Relaxed structures: Ag2Al2STe3

In Ag2Al2STe3, a fraction x of the Ag atoms was replaced by Au. Every composition used one cell of 16 atoms with 4 of these sites, and the atoms and the lattice relaxed.

Ag2Al2STe3 (P1), relaxed in PBEsol (VASP):
16
Lattice="3.7053 -2.9629 5.4091 6.6282 3.1151 -0.0187 -2.7788 6.0819 5.5045" pbc="T T T"
Ag 4.44 2.811 0.726
S 2.504 1.426 1.541
Al 0.739 2.819 1.996
Te 5.235 4.575 2.677
Al 3.141 0.034 3.249
Te 7.834 1.503 3.92
Te 1.278 4.468 3.977
Ag 5.841 3.16 4.934
Ag -0.715 6.125 4.991
Te 3.787 1.395 5.398
Te 3.859 7.475 5.436
Ag 1.589 2.813 6.192
S 6.281 4.543 6.989
Al 4.516 5.936 7.444
Te 2.384 4.577 8.143
Al 6.919 3.151 8.697

AgAuAl2STe3 (P1), relaxed in PBEsol (VASP):
16
Lattice="3.7506 -2.967 5.3947 6.6604 3.1091 0.0094 -2.7545 6.0385 5.4214" pbc="T T T"
Ag 4.456 2.778 0.748
S 2.52 1.395 1.513
Al 0.768 2.809 1.976
Te 5.288 4.552 2.666
Al 3.173 0.027 3.24
Te 7.893 1.502 3.964
Te 1.31 4.45 3.973
Au 5.877 3.144 4.885
Au -0.705 6.092 4.894
Te 3.852 1.396 5.376
Te 3.929 7.453 5.394
Ag 1.624 2.759 6.152
S 6.348 4.485 6.926
Al 4.596 5.899 7.389
Te 2.456 4.533 8.069
Al 7.002 3.117 8.653

Au2Al2STe3 (P1), relaxed in PBEsol (VASP):
16
Lattice="2.7483 -3.2487 5.069 5.8475 3.3059 -0.7379 -3.1596 6.6541 5.8761" pbc="T T T"
S 2.067 1.499 1.719
Te 4.033 4.618 1.962
Al 0.31 2.849 2.378
Al 2.371 -0.315 3.1
Al 2.34 6.29 3.135
Te 6.02 1.751 3.166
Te 0.143 5.049 3.938
Au 4.484 4.575 4.529
Au 1.335 2.921 4.868
Te 3.122 1.073 5.218
Te 3.092 7.678 5.252
S 4.785 4.855 6.823
Al 3.028 6.204 7.481
Te 0.904 4.667 7.804
Au 4.053 6.276 9.971
Au 1.354 4.625 10.371
